Relaxed point defects in LaNb7O19 (P321)

Each is one defect in a periodic cell, named by the atoms that it adds and removes. Nearby atoms may have rearranged, and its site needn't be the most stable one. Unless it was free, the lattice is the bulk crystal's, which may come from another functional.

One interstitial H atom (HLa6Nb42O114, charge +1), loosely relaxed in r2SCAN:
163
Lattice="9.382 5.4167 0 0 10.8334 0 0 0 20.1104" pbc="T T T"
Nb 4.245 3.471 0
Nb 0.886 5.412 -0.001
O 4.683 5.414 0.003
Nb 7.136 5.416 0.014
O 2.348 6.761 0.005
O 8.6 6.76 -0.001
Nb 4.24 7.346 0.004
Nb 1.113 8.889 0.015
Nb 7.375 8.888 -0.001
O 1.545 10.829 0.002
Nb 4.016 10.83 0.001
O 7.807 10.831 0.005
O 5.478 12.177 0
Nb 7.372 12.763 0.004
O 8.607 14.914 0.003
O 0 3.61 0.477
O 3.126 9.029 0.478
O 6.254 14.442 0.479
O 1.527 2.045 1.914
O 4.13 3.071 1.915
O 0.591 5.72 1.919
O 6.85 5.717 1.921
O 4.655 7.46 1.917
O 1.004 8.488 1.922
O 7.26 8.48 1.914
O 3.718 11.137 1.915
O 7.784 12.879 1.921
La 6.248 3.611 3.094
La 3.127 9.031 3.092
La 9.377 9.024 3.093
Nb 3.122 1.805 3.19
Nb 6.251 7.223 3.2
Nb 9.376 12.629 3.198
O 2.118 3.131 4.202
O 5.614 5.694 4.211
O 1.642 7.434 4.212
O 7.893 7.431 4.214
O 5.247 8.542 4.206
O 2.48 11.108 4.203
O 8.742 11.109 4.21
O 4.771 12.841 4.194
O 8.376 13.957 4.216
O 0.002 3.616 5.699
O 3.124 9.035 5.691
O 6.252 14.441 5.69
O 0.763 1.332 6.16
O 3.911 4.057 6.168
O 1.564 5.424 6.191
O 7.799 5.409 6.211
O 3.907 6.767 6.2
O 0.771 9.474 6.187
O 7.04 9.472 6.174
O 4.695 10.842 6.199
O 7.04 12.184 6.16
Nb 1.999 3.474 6.267
Nb 5.402 5.407 6.29
Nb 2.009 7.388 6.269
Nb 8.257 7.39 6.287
Nb 5.119 8.884 6.281
Nb 2.244 10.828 6.269
Nb 8.521 10.823 6.293
Nb 5.13 12.804 6.268
Nb 8.24 14.29 6.275
O 3.119 1.803 6.406
O 0.005 7.219 6.441
O 6.252 7.219 6.472
O 1.687 3.376 8.116
O 5.603 5.108 8.119
O 2.087 7.733 8.119
O 8.391 7.726 8.113
O 4.804 8.865 8.115
O 2.474 10.628 8.125
O 8.695 10.617 8.145
O 5.202 13.041 8.12
O 7.911 14.162 8.134
H 4.582 10.791 8.8
O 6.297 7.201 9.614
O 3.073 1.863 9.796
O 0.008 7.158 9.81
O 4.606 10.838 9.779
Nb 1.987 3.568 10.047
O 7.773 5.423 10.048
O 1.869 5.458 10.024
Nb 1.994 7.405 10.041
O 0.757 9.505 10.032
Nb 8.309 14.293 10.043
O 0.7 1.284 10.104
O 4.027 4.027 10.081
Nb 5.538 5.416 10.075
O 4.013 6.857 10.076
Nb 8.273 7.434 10.068
Nb 5.063 8.685 10.11
O 6.962 9.416 10.082
Nb 2.23 10.877 10.075
Nb 8.288 10.856 10.059
O 6.891 12.134 10.057
Nb 5.028 12.988 10.105
O 0.013 3.69 10.315
O 3.098 9.043 10.375
O 6.316 14.444 10.468
O 2.087 3.162 11.98
O 5.628 5.729 12.003
O 1.681 7.452 11.994
O 7.896 7.482 11.988
O 5.219 8.642 12.022
O 2.545 11.064 11.995
O 8.714 11.056 11.975
O 4.805 12.695 11.995
O 8.384 13.948 11.991
O 6.244 3.614 13.597
O 0.003 3.592 13.676
O 3.146 9.029 13.692
Nb 2.01 3.448 13.824
Nb 5.381 5.438 13.846
Nb 1.997 7.378 13.828
Nb 8.229 7.368 13.837
Nb 2.244 10.833 13.847
Nb 8.562 10.846 13.824
Nb 8.252 14.276 13.821
O 0.765 1.324 13.907
O 3.923 4.034 13.913
O 1.538 5.406 13.923
O 7.804 5.414 13.919
O 3.879 6.719 13.944
Nb 5.161 8.936 13.908
O 0.783 9.47 13.927
O 7.06 12.213 13.946
Nb 5.135 12.806 13.87
O 7.063 9.492 13.955
O 4.742 10.847 14.017
O 0.014 7.221 14.417
O 6.249 7.234 14.426
O 3.126 12.627 14.409
O 1.647 3.397 15.898
O 5.626 5.133 15.891
O 2.124 7.71 15.907
O 8.384 7.702 15.899
O 4.776 8.815 15.923
O 2.492 10.552 15.899
O 8.749 10.554 15.904
O 5.252 13.137 15.903
O 7.89 14.235 15.893
Nb 0.003 3.609 16.915
Nb 6.268 3.618 16.938
Nb 3.107 9.019 16.941
La 3.128 1.807 17.019
La 6.262 7.22 17.023
La 9.381 12.637 17.011
O 1.008 2.343 18.192
O 4.659 3.369 18.192
O 0.588 5.114 18.193
O 6.845 5.114 18.194
O 4.13 7.756 18.194
O 1.526 8.788 18.195
O 7.788 8.783 18.192
O 3.707 10.532 18.195
O 7.264 13.174 18.193
O 0.001 7.222 19.635
O 6.253 7.221 19.632
O 3.127 12.637 19.635
Nb 1.114 1.927 20.108
O 2.359 4.086 20.106
O 5.485 9.499 20.105

One interstitial H atom (HLa6Nb42O114, charge -1), loosely relaxed in r2SCAN:
163
Lattice="9.382 5.4167 0 0 10.8334 0 0 0 20.1104" pbc="T T T"
Nb 1.124 1.909 0.043
Nb 4.256 3.445 0.005
O 4.698 5.402 0.001
O 2.349 6.748 0.005
O 8.601 6.755 -0.002
Nb 4.227 7.323 0.007
O 1.521 10.814 0.008
Nb 4.046 10.82 0.012
O 5.491 12.185 0.011
O 2.383 4.079 0.057
O 0.009 3.602 0.504
O 3.135 9.024 0.472
O 6.26 14.441 0.488
O 1.524 2.017 1.944
O 4.157 3.048 1.937
O 0.603 5.725 1.917
O 6.847 5.714 1.917
O 4.646 7.46 1.915
O 1.008 8.498 1.915
O 7.26 8.486 1.895
O 3.729 11.127 1.914
O 7.786 12.882 1.92
La 0.016 3.631 3.073
Nb 6.3 7.252 3.147
La 3.116 9.034 3.099
La 6.269 14.437 3.087
Nb 3.128 1.825 3.229
Nb 0.002 7.165 3.154
O 2.151 3.161 4.179
O 5.617 5.682 4.206
O 1.63 7.423 4.196
O 7.924 7.422 4.174
O 5.271 8.534 4.187
O 2.481 11.12 4.203
O 8.708 11.107 4.187
O 4.817 12.822 4.223
O 8.377 13.977 4.216
O 0.019 3.613 5.646
O 3.128 9.024 5.682
O 6.259 14.433 5.736
O 3.751 4.229 6.122
O 8.056 5.485 6.082
O 6.961 11.92 6.148
O 0.881 1.458 6.22
Nb 5.225 5.383 6.174
O 1.438 5.455 6.204
O 3.898 6.869 6.165
O 7.089 9.337 6.18
O 0.884 9.452 6.184
O 4.608 10.765 6.185
Nb 5.258 12.675 6.248
Nb 8.321 14.469 6.185
Nb 1.901 7.453 6.283
Nb 8.262 7.455 6.268
Nb 5.109 8.756 6.273
Nb 8.592 10.791 6.309
Nb 2.395 10.869 6.319
O 3.221 1.859 6.415
Nb 1.938 3.422 6.354
O 6.271 7.118 6.423
O 9.286 12.684 6.418
O 5.608 5.131 8.05
O 2.09 7.68 8.117
O 8.352 7.665 8.114
O 4.828 8.808 8.112
O 2.466 10.617 8.147
O 8.712 10.585 8.131
O 5.263 13.082 8.102
O 7.922 14.266 8.064
O 1.737 3.439 8.16
O 0.075 7.254 9.73
O 6.156 7.267 9.773
O 3.096 12.564 9.795
Nb 5.447 5.375 9.938
O 7.721 5.444 10.008
O 3.804 6.482 9.985
Nb 5.181 9.068 10.043
O 7.085 9.513 10.035
O 4.835 10.915 10.039
Nb 5.08 12.907 10.037
Nb 8.203 14.243 9.963
O 0.758 1.421 10.128
O 3.955 3.92 10.062
O 1.472 5.343 10.134
Nb 2.1 7.251 10.057
Nb 8.138 7.418 10.054
O 0.645 9.628 10.065
Nb 2.151 10.778 10.126
Nb 8.619 10.893 10.121
O 7.115 12.287 10.068
Nb 1.937 3.313 10.227
O 3.139 9 10.285
O 9.338 9.006 10.309
O 6.264 3.629 10.477
O 5.554 5.711 11.947
O 1.704 7.508 11.96
O 7.907 7.513 12.006
O 5.199 8.633 11.97
O 2.483 11.045 12.025
O 4.797 12.788 12.023
O 8.373 14.006 11.988
O 2.039 3.204 12.111
O 8.751 10.954 12.052
O 6.173 3.563 13.676
O 3.109 9.139 13.699
O 1.487 5.531 13.841
Nb 5.488 5.471 13.754
Nb 8.164 7.393 13.85
Nb 1.943 7.524 13.821
Nb 5.077 8.811 13.822
Nb 5.116 12.646 13.845
Nb 8.162 14.191 13.8
O 0.524 1.074 13.854
O 3.911 4.289 13.904
O 7.644 5.392 13.905
O 3.926 6.921 13.903
O 7.084 9.41 13.902
Nb 8.552 10.766 13.936
Nb 2.087 10.9 13.876
O 7.096 12.208 13.943
O 0.105 3.494 14.034
Nb 2.154 3.722 14.013
O 0.766 9.355 13.963
O 4.855 10.789 14.014
O 3.05 1.84 14.387
O 6.215 7.233 14.44
O 9.353 12.624 14.447
O 5.564 5.143 15.925
O 2.13 7.704 15.908
O 8.185 7.653 15.927
O 4.767 8.845 15.932
O 8.761 10.516 15.935
O 2.463 10.564 15.884
O 5.207 13.117 15.888
O 7.884 14.244 15.926
O 1.976 3.842 16.013
H 0.93 1.932 16.142
Nb 0.129 3.389 16.772
Nb 6.225 3.622 16.875
Nb 3.118 9.036 16.922
La 3.087 1.821 17.015
La 6.187 7.207 17.039
La 9.379 12.59 17.008
O 4.667 3.356 18.212
O 0.633 5.069 18.187
O 6.842 5.097 18.196
O 4.097 7.76 18.205
O 1.514 8.784 18.186
O 7.879 8.758 18.183
O 3.687 10.536 18.198
O 7.249 13.154 18.187
O 1.051 2.427 18.277
O 0.012 7.211 19.619
O 6.248 7.223 19.617
O 3.131 12.62 19.661
Nb 0.883 5.374 20.031
Nb 7.411 8.887 20.031
Nb 7.132 5.407 20.093
Nb 1.123 8.878 20.108
O 5.517 9.516 20.067
O 7.834 10.831 20.096
Nb 7.388 12.779 20.082
O 8.596 14.887 20.101

N in place of one O atom (La6NNb42O113, charge -1), loosely relaxed in r2SCAN:
162
Lattice="9.382 5.4167 0 0 10.8334 0 0 0 20.1104" pbc="T T T"
O 2.366 4.076 0.018
O 4.686 5.414 0.002
Nb 7.124 5.427 0.001
O 2.357 6.756 0.013
O 8.591 6.782 0
Nb 4.239 7.348 0.028
Nb 1.105 8.911 0.014
Nb 7.363 8.903 0.009
O 5.479 9.516 0.011
O 1.544 10.847 0.007
Nb 4.003 10.835 0
O 7.788 10.847 0.021
O 5.464 12.197 0.001
Nb 7.365 12.769 -0.002
O 6.256 3.617 0.481
O 3.118 9.036 0.48
O 9.38 9.043 0.482
O 1.526 2.044 1.915
O 4.143 3.068 1.919
O 0.583 5.737 1.918
O 6.84 5.726 1.915
O 4.648 7.461 1.919
O 0.997 8.51 1.92
O 7.252 8.497 1.917
O 3.721 11.143 1.917
O 7.772 12.899 1.924
La 6.241 3.627 3.091
La 3.133 9.04 3.095
La 9.38 9.027 3.073
Nb 3.111 1.829 3.183
Nb 6.285 7.225 3.231
Nb 9.369 12.608 3.166
O 2.134 3.164 4.17
O 5.6 5.68 4.203
O 1.63 7.427 4.177
O 7.932 7.406 4.165
O 5.273 8.567 4.178
O 2.474 11.13 4.182
O 8.704 11.112 4.182
O 4.792 12.844 4.207
O 8.368 13.986 4.202
O 0.001 3.62 5.641
O 3.127 9.021 5.662
O 6.265 14.443 5.726
O 3.772 4.191 6.102
O 8.026 5.49 6.125
O 0.878 9.462 6.145
O 0.884 1.464 6.172
O 1.464 5.446 6.177
O 3.898 6.856 6.163
Nb 1.918 7.428 6.25
O 7.08 9.351 6.206
O 4.592 10.782 6.161
O 6.944 11.938 6.156
Nb 5.228 12.704 6.221
Nb 8.325 14.479 6.185
Nb 1.944 3.423 6.282
Nb 5.25 5.37 6.267
Nb 5.094 8.768 6.298
Nb 8.564 10.802 6.282
Nb 2.382 10.87 6.279
O 3.204 1.854 6.395
O 6.263 7.134 6.402
Nb 8.26 7.471 6.351
O 9.293 12.678 6.408
O 7.923 14.267 8.044
O 1.733 3.407 8.128
O 5.545 5.158 8.085
O 8.414 7.629 8.145
O 2.1 7.704 8.083
O 4.808 8.833 8.111
O 8.752 10.544 8.104
O 2.444 10.645 8.129
O 5.203 13.111 8.077
O 6.256 7.252 9.639
O 0.016 7.173 9.689
O 3.091 1.793 9.804
Nb 8.163 14.167 9.949
O 3.923 4.193 10.034
Nb 2.003 7.493 10.038
O 0.758 9.357 10.012
O 4.906 10.813 10.006
O 7.114 12.226 10
Nb 5.122 12.702 9.978
Nb 2.126 3.601 10.068
Nb 5.507 5.441 10.075
O 7.656 5.389 10.078
O 1.578 5.476 10.078
O 3.944 6.881 10.064
Nb 5.106 8.839 10.116
O 7.104 9.426 10.108
Nb 8.608 10.773 10.074
Nb 2.085 10.876 10.065
O 0.575 1.122 10.165
Nb 8.163 7.421 10.225
O 0.084 3.555 10.319
O 3.122 9.125 10.361
O 6.206 14.386 10.359
O 2.109 3.167 11.984
O 5.541 5.681 12.014
O 1.677 7.432 11.994
O 5.249 8.595 12.03
O 2.507 11.051 11.992
O 8.74 11.086 11.992
O 4.826 12.839 11.967
O 8.382 14.004 11.962
O 7.851 7.456 12.058
O 9.303 8.981 13.642
O 6.261 3.699 13.694
O 3.223 8.944 13.716
Nb 1.914 3.37 13.841
Nb 1.931 7.4 13.831
Nb 2.389 10.775 13.828
Nb 5.097 12.902 13.791
Nb 8.256 14.22 13.778
O 0.897 1.38 13.908
O 3.901 3.938 13.924
O 8.036 5.344 13.934
O 1.417 5.386 13.928
Nb 5.229 5.459 13.866
Nb 5.26 8.998 13.894
O 0.886 9.38 13.915
O 4.627 10.886 13.939
Nb 8.59 10.865 13.856
O 7.085 12.304 13.895
O 3.71 6.546 13.998
Nb 8.326 7.204 13.993
O 6.996 9.685 14.015
O 6.216 7.207 14.365
O 3.14 12.62 14.431
O 0 7.23 14.482
O 1.659 3.408 15.905
O 5.586 5.146 15.899
N 8.382 7.617 15.919
O 2.137 7.681 15.946
O 4.798 8.836 15.91
O 2.484 10.542 15.923
O 8.726 10.562 15.928
O 5.279 13.112 15.92
O 7.924 14.266 15.936
Nb 3.12 9.008 16.929
Nb 9.324 8.961 16.873
Nb 6.28 14.442 16.888
La 3.132 1.812 17.007
La 0.002 7.217 17.047
La 6.244 7.217 17.033
O 1.008 2.35 18.203
O 4.655 3.376 18.195
O 0.608 5.145 18.215
O 6.827 5.112 18.201
O 4.128 7.779 18.209
O 1.528 8.802 18.207
O 7.77 8.821 18.212
O 3.715 10.538 18.201
O 7.251 13.171 18.202
O 3.122 1.809 19.636
O 6.245 7.234 19.637
O 9.379 12.656 19.654
Nb 1.106 1.948 20.095
Nb 4.26 3.464 20.094
Nb 0.902 5.408 20.074
O 8.607 14.943 20.106

N in place of one O atom (La6NNb42O113, charge +1), loosely relaxed in r2SCAN:
162
Lattice="9.382 5.4167 0 0 10.8334 0 0 0 20.1104" pbc="T T T"
O 2.357 4.089 0.011
Nb 0.892 5.417 0.011
O 4.676 5.422 0.008
Nb 7.135 5.413 0.008
O 2.345 6.77 0.007
O 8.598 6.767 0.004
Nb 4.244 7.357 0.009
Nb 1.115 8.895 -0.001
Nb 7.374 8.883 0.01
O 1.55 10.836 0.009
O 7.801 10.829 0.01
O 5.471 12.172 0.011
Nb 7.359 12.755 0.012
O 8.612 14.923 0.006
O 0.001 3.612 0.484
O 6.25 3.61 0.483
O 3.122 9.035 0.484
O 1.521 2.048 1.924
O 4.132 3.071 1.92
O 0.59 5.719 1.928
O 6.84 5.724 1.92
O 4.649 7.464 1.919
O 1.006 8.481 1.927
O 7.256 8.488 1.92
O 3.718 11.134 1.922
O 7.778 12.88 1.929
La 6.24 3.63 3.094
La 3.131 9.032 3.096
La 9.366 9.014 3.095
Nb 3.119 12.624 3.139
Nb 0 7.225 3.182
Nb 6.246 7.219 3.215
O 2.116 3.118 4.219
O 5.587 5.698 4.211
O 1.636 7.436 4.23
O 7.899 7.416 4.206
O 5.247 8.559 4.195
O 2.496 11.12 4.217
O 8.752 11.106 4.209
O 4.752 12.868 4.206
O 8.372 13.953 4.217
O 0.01 3.602 5.699
O 6.247 3.607 5.686
O 3.115 9.038 5.699
O 4.705 10.841 6.15
O 0.74 1.289 6.156
Nb 2.036 3.504 6.214
O 3.916 4.082 6.163
O 1.586 5.426 6.19
O 7.769 5.4 6.216
O 3.908 6.785 6.226
O 0.763 9.463 6.19
O 7.041 9.473 6.181
O 7.036 12.184 6.168
Nb 5.122 12.773 6.224
Nb 5.435 5.408 6.316
Nb 2.01 7.398 6.274
Nb 8.262 7.389 6.3
Nb 5.106 8.877 6.286
Nb 2.232 10.836 6.263
Nb 8.511 10.811 6.254
Nb 8.234 14.274 6.264
O 6.257 7.225 6.411
O 9.381 12.621 6.445
O 3.117 1.812 6.454
O 1.664 3.344 8.107
O 2.019 7.739 8.144
O 8.35 7.656 8.134
O 4.836 8.839 8.108
O 2.493 10.609 8.116
O 8.76 10.563 8.103
O 5.235 13.162 8.083
O 7.89 14.175 8.128
O 5.583 5.189 8.158
O 6.154 7.256 9.81
O 3.142 12.538 9.758
O 9.219 12.651 9.853
O 0.748 1.402 10.05
Nb 1.976 3.375 9.991
O 1.472 5.402 9.985
O 7.776 5.492 10.022
Nb 2.003 7.317 10.034
O 7.228 9.311 10.045
O 0.733 9.543 10.021
Nb 2.136 10.835 10.035
Nb 8.64 10.759 10.039
N 5.479 10.961 10.036
O 6.69 11.66 10.005
Nb 5.034 12.969 9.993
Nb 8.264 14.431 10.017
O 3.891 4.011 10.052
Nb 5.376 5.436 10.134
O 3.767 6.606 10.096
Nb 8.179 7.465 10.123
Nb 5.189 8.997 10.076
O 3.224 9.138 10.264
O 6.292 14.423 10.365
O 0.067 3.6 10.53
O 1.686 7.518 11.948
O 2.145 3.128 11.985
O 5.584 5.642 12.029
O 7.915 7.363 12.048
O 5.262 8.639 12.036
O 2.513 11.032 11.964
O 8.631 11.116 11.994
O 4.836 12.874 11.989
O 8.335 14.054 11.972
O 6.258 3.716 13.711
O 3.212 8.962 13.729
O 9.295 8.992 13.667
Nb 1.911 3.383 13.802
Nb 1.921 7.424 13.817
Nb 2.383 10.792 13.823
Nb 8.574 10.881 13.829
Nb 5.096 12.909 13.822
Nb 8.244 14.23 13.823
O 0.879 1.385 13.91
O 1.42 5.41 13.864
Nb 5.217 5.459 13.912
Nb 8.304 7.214 13.898
Nb 5.259 9.006 13.864
O 0.874 9.387 13.903
O 4.613 10.903 13.947
O 7.078 12.332 13.938
O 3.891 3.96 13.957
O 8.047 5.359 14.04
O 3.716 6.577 13.955
O 6.99 9.709 14.026
O 3.122 1.802 14.431
O 6.242 7.222 14.37
O -0.001 7.235 14.477
O 1.628 3.418 15.909
O 5.586 5.164 15.906
O 2.133 7.68 15.919
O 8.369 7.705 15.897
O 4.797 8.83 15.915
O 2.475 10.543 15.912
O 8.73 10.575 15.94
O 5.263 13.137 15.929
O 7.919 14.264 15.945
Nb 3.128 9.006 16.9
Nb 9.374 9.056 16.917
Nb 6.278 14.442 16.92
La 3.125 1.813 17.005
La 0.003 7.229 17.049
La 6.258 7.232 17.031
O 1.003 2.342 18.196
O 4.649 3.381 18.2
O 0.597 5.111 18.209
O 6.83 5.12 18.199
O 4.131 7.765 18.196
O 1.535 8.795 18.203
O 7.789 8.784 18.199
O 3.718 10.533 18.191
O 7.245 13.175 18.207
O 3.124 1.809 19.639
O 6.253 7.224 19.636
O 9.375 12.641 19.641
Nb 1.108 1.936 20.092
Nb 4.246 3.481 20.096
O 5.478 9.494 20.107
Nb 4.007 10.825 20.084

N in place of one O atom (La6NNb42O113, charge +3), loosely relaxed in r2SCAN:
162
Lattice="9.382 5.4167 0 0 10.8334 0 0 0 20.1104" pbc="T T T"
Nb 0.944 5.421 -0.002
O 4.737 5.417 0.009
Nb 4.274 7.369 0.043
Nb 1.089 8.913 0.022
Nb 7.366 12.718 0.03
O 8.622 14.962 0.005
Nb 7.121 5.431 0.064
O 0.008 3.629 0.456
O 3.115 9.031 0.475
O 6.271 14.433 0.475
O 1.523 2.057 1.9
O 4.136 3.078 1.905
O 0.598 5.728 1.906
O 6.871 5.728 1.936
O 4.643 7.455 1.93
O 1.012 8.491 1.919
O 7.241 8.483 1.899
O 3.721 11.144 1.901
O 7.781 12.877 1.926
Nb 3.11 1.828 3.117
La 6.24 3.641 3.11
La 3.144 9.047 3.114
La 9.355 9.022 3.079
Nb 0.004 7.211 3.19
Nb 6.248 7.258 3.259
O 2.116 3.141 4.184
O 5.599 5.725 4.227
O 7.895 7.429 4.223
O 1.641 7.461 4.221
O 5.26 8.562 4.247
O 2.476 11.13 4.185
O 8.769 11.108 4.211
O 4.757 12.861 4.179
O 8.366 13.945 4.219
O 0.046 3.594 5.707
O 6.213 3.595 5.693
O 3.114 9.094 5.726
O 0.658 1.21 6.09
O 3.862 4.24 6.087
O 4.792 10.807 6.087
O 7.077 12.172 6.125
Nb 2.091 3.582 6.194
O 7.721 5.403 6.23
O 1.527 5.491 6.179
O 0.756 9.424 6.165
O 7.089 9.415 6.202
Nb 2.151 10.899 6.188
Nb 5.167 12.675 6.165
Nb 5.444 5.426 6.339
O 3.938 6.903 6.3
Nb 8.228 7.433 6.33
Nb 1.975 7.47 6.27
Nb 8.57 10.793 6.283
Nb 8.198 14.274 6.251
O 3.116 1.826 6.376
Nb 5.084 8.859 6.39
O 9.366 12.64 6.5
O 6.249 7.237 6.582
O 5.173 13.068 8.036
O 1.685 3.397 8.054
O 5.532 5.054 8.147
O 2.063 7.814 8.136
O 8.694 10.584 8.147
O 2.404 10.687 8.108
O 7.87 14.144 8.134
O 8.455 7.61 8.153
O 4.916 9.129 8.233
O 6.244 7.101 9.576
O 3.018 1.856 9.673
O 9.291 12.56 9.846
Nb 1.964 3.658 9.937
O 1.823 5.514 9.903
O 6.627 11.801 9.906
Nb 4.935 12.911 9.922
Nb 1.948 7.482 10.023
Nb 8.222 10.81 10.021
Nb 2.08 10.9 9.959
Nb 8.247 14.3 10.01
O 3.992 4.011 10.122
Nb 5.512 5.321 10.144
O 7.738 5.379 10.078
O 3.962 6.855 10.11
Nb 8.174 7.439 10.137
O 6.976 9.24 10.134
O 0.762 9.422 10.072
O 0.611 1.202 10.25
Nb 5.042 8.571 10.174
O 9.379 9.079 10.286
O 3.164 9.171 10.296
O 6.28 14.304 10.466
N 4.395 11.309 11.437
O 3.003 11.249 11.827
O 2.091 3.219 11.913
O 8.623 11.051 11.942
O 5.614 5.7 12.021
O 7.885 7.401 12.042
O 1.715 7.454 11.965
O 4.882 12.499 11.987
O 8.388 13.95 11.976
O 5.279 8.517 12.066
O 6.244 3.653 13.543
O 3.242 8.987 13.602
O 0.91 1.315 13.711
Nb 1.934 3.379 13.74
O 9.313 8.967 13.68
O 1.445 5.39 13.85
Nb 1.975 7.4 13.813
O 0.901 9.408 13.822
Nb 8.623 10.871 13.796
Nb 8.259 14.2 13.793
O 3.931 3.933 13.909
Nb 5.266 5.452 13.89
Nb 8.333 7.183 13.879
Nb 5.286 9.027 13.915
Nb 2.401 10.756 13.939
O 8.006 5.327 14.001
O 3.757 6.558 13.991
O 7.007 9.723 13.989
O 4.64 10.914 14.041
O 7.12 12.318 13.959
Nb 5.141 12.919 14.032
O 3.118 1.817 14.424
O 0.043 7.228 14.449
O 6.275 7.226 14.371
O 2.477 10.545 15.846
O 1.629 3.408 15.873
O 5.641 5.113 15.858
O 2.139 7.75 15.88
O 8.418 7.66 15.864
O 4.788 8.819 15.883
O 8.734 10.568 15.908
O 5.302 13.087 15.94
O 7.906 14.235 15.909
Nb 0.005 3.646 16.894
La 3.113 1.839 17.021
La 0.011 7.219 17.036
La 6.291 7.224 16.989
Nb 3.155 8.954 16.995
Nb 6.355 14.491 17.005
O 1.01 2.347 18.175
O 4.662 3.395 18.163
O 0.603 5.11 18.193
O 6.89 5.13 18.171
O 4.136 7.723 18.157
O 1.54 8.783 18.198
O 7.79 8.774 18.163
O 3.697 10.537 18.152
O 7.277 13.173 18.211
O 3.13 1.812 19.609
O 6.256 7.215 19.606
O 0.004 7.218 19.651
Nb 1.107 1.946 20.074
Nb 4.279 3.465 20.082
O 2.39 4.085 20.102
O 2.396 6.748 20.096
O 8.592 6.788 20.105
Nb 7.383 8.868 20.097
O 5.448 9.453 20.071
O 1.567 10.847 20.097
Nb 3.99 10.823 20.088
O 7.747 10.814 20.107
O 5.456 12.179 20.096

N in place of one O atom (La6NNb42O113, atomic moments summing to 0.7 μB), loosely relaxed in r2SCAN:
162
Lattice="9.382 5.4167 0 0 10.8334 0 0 0 20.1104" pbc="T T T"
Nb 1.123 1.946 0.008
Nb 4.248 3.462 0.023
O 2.353 4.07 0.001
O 4.678 5.406 0.002
Nb 7.149 5.417 0.02
O 2.351 6.747 0.007
O 8.604 6.771 0.001
Nb 4.234 7.332 0.005
Nb 7.372 8.886 -0.002
O 5.483 9.498 0.004
O 1.557 10.84 0.015
Nb 4.009 10.828 0.013
O 7.799 10.826 0.001
O 5.47 12.178 0.008
Nb 7.366 12.755 0.004
O 8.618 14.934 0.001
O 3.124 9.023 0.481
O 9.378 9.03 0.482
O 6.259 14.444 0.481
O 1.528 2.057 1.922
O 4.127 3.073 1.919
O 0.58 5.712 1.916
O 6.859 5.719 1.924
O 4.657 7.453 1.916
O 0.999 8.485 1.907
O 7.268 8.48 1.921
O 3.719 11.144 1.917
O 7.779 12.872 1.914
La 0.008 3.616 3.102
La 3.109 9.033 3.074
La 6.254 14.432 3.103
Nb 3.108 1.798 3.231
Nb 0.021 7.216 3.189
Nb 6.253 7.231 3.193
O 2.121 3.158 4.219
O 5.601 5.709 4.19
O 1.661 7.416 4.172
O 7.909 7.433 4.218
O 5.256 8.571 4.174
O 2.438 11.108 4.182
O 8.744 11.094 4.215
O 4.766 12.827 4.19
O 8.389 13.954 4.184
O 3.126 9.038 5.628
O 0.005 3.606 5.74
O 6.245 3.606 5.672
O 7.726 5.365 6.147
O 1.77 5.486 6.12
O 6.89 9.626 6.098
O 0.702 1.116 6.173
O 4.001 4.037 6.208
O 4 6.871 6.17
Nb 8.361 7.278 6.246
Nb 5.076 8.856 6.244
O 0.822 9.36 6.187
Nb 8.373 10.806 6.244
O 4.573 10.857 6.204
O 7.025 12.275 6.155
Nb 2.041 3.628 6.275
Nb 5.496 5.454 6.277
Nb 2.004 7.455 6.284
Nb 2.318 10.796 6.314
Nb 5.044 12.868 6.316
Nb 8.23 14.195 6.275
O 3.039 1.842 6.408
O 0.012 7.139 6.428
O 6.324 7.279 6.436
O 1.673 3.458 8.095
O 5.623 5.2 8.125
O 2.148 7.691 8.113
O 8.365 7.684 8.091
O 4.783 8.837 8.116
O 2.456 10.56 8.142
O 8.689 10.554 8.079
O 5.239 13.056 8.133
O 7.91 14.232 8.098
O 9.354 12.613 9.62
O 3.13 1.846 9.665
O 6.288 7.19 9.784
O 8.1 5.387 9.993
Nb 5.264 5.454 10.04
O 3.822 6.711 10.003
Nb 8.301 7.274 9.998
Nb 5.118 8.837 10.022
O 6.924 9.625 10.01
Nb 8.449 10.834 10.01
O 0.883 1.435 10.093
Nb 1.894 3.414 10.076
O 3.886 4.03 10.095
O 1.511 5.407 10.086
Nb 1.913 7.399 10.068
O 0.858 9.363 10.082
Nb 2.363 10.832 10.126
N 4.581 10.881 10.091
O 7.032 12.298 10.096
Nb 8.268 14.242 10.057
Nb 5.074 12.967 10.153
O 6.285 3.736 10.382
O 9.294 9.01 10.369
O 3.155 8.976 10.458
O 2.121 3.188 12.028
O 5.574 5.708 11.988
O 1.654 7.422 12.021
O 7.937 7.392 11.972
O 5.265 8.594 11.998
O 8.721 11.063 11.984
O 4.796 12.808 12.049
O 8.357 13.969 12.007
O 2.468 11.108 12.053
O 0.086 3.543 13.713
O 6.166 3.564 13.675
O 3.132 9.12 13.697
Nb 5.467 5.452 13.822
Nb 8.178 7.418 13.798
Nb 5.123 8.799 13.83
Nb 8.639 10.789 13.812
Nb 8.167 14.214 13.846
Nb 2.132 3.585 13.863
O 7.675 5.383 13.924
O 3.955 6.902 13.936
Nb 1.976 7.487 13.851
O 7.136 9.372 13.919
Nb 2.09 10.878 13.893
Nb 5.183 12.621 13.92
O 0.592 1.157 13.974
O 3.864 4.289 13.989
O 1.49 5.475 13.953
O 0.764 9.368 13.963
O 4.922 10.768 14.01
O 7.131 12.219 13.956
O 3.121 1.803 14.382
O 0 7.209 14.449
O 6.259 7.222 14.482
O 1.674 3.412 15.905
O 5.587 5.141 15.939
O 2.14 7.706 15.938
O 8.397 7.663 15.94
O 8.726 10.536 15.926
O 2.47 10.571 15.906
O 5.241 13.107 15.904
O 7.879 14.24 15.925
O 4.794 8.845 15.95
Nb 6.241 3.638 16.941
Nb 3.151 9.03 16.923
Nb 9.375 9 16.895
La 3.122 1.81 17.028
La 6.264 7.221 17.036
La 9.374 12.63 17.018
O 1.01 2.346 18.198
O 4.656 3.36 18.197
O 0.589 5.11 18.199
O 6.853 5.111 18.204
O 4.124 7.752 18.204
O 1.526 8.792 18.2
O 7.786 8.792 18.201
O 3.706 10.533 18.2
O 7.258 13.175 18.203
O 6.252 7.218 19.634
O 3.129 12.637 19.635
O 9.38 12.64 19.639
Nb 0.881 5.408 20.098
Nb 1.115 8.901 20.1
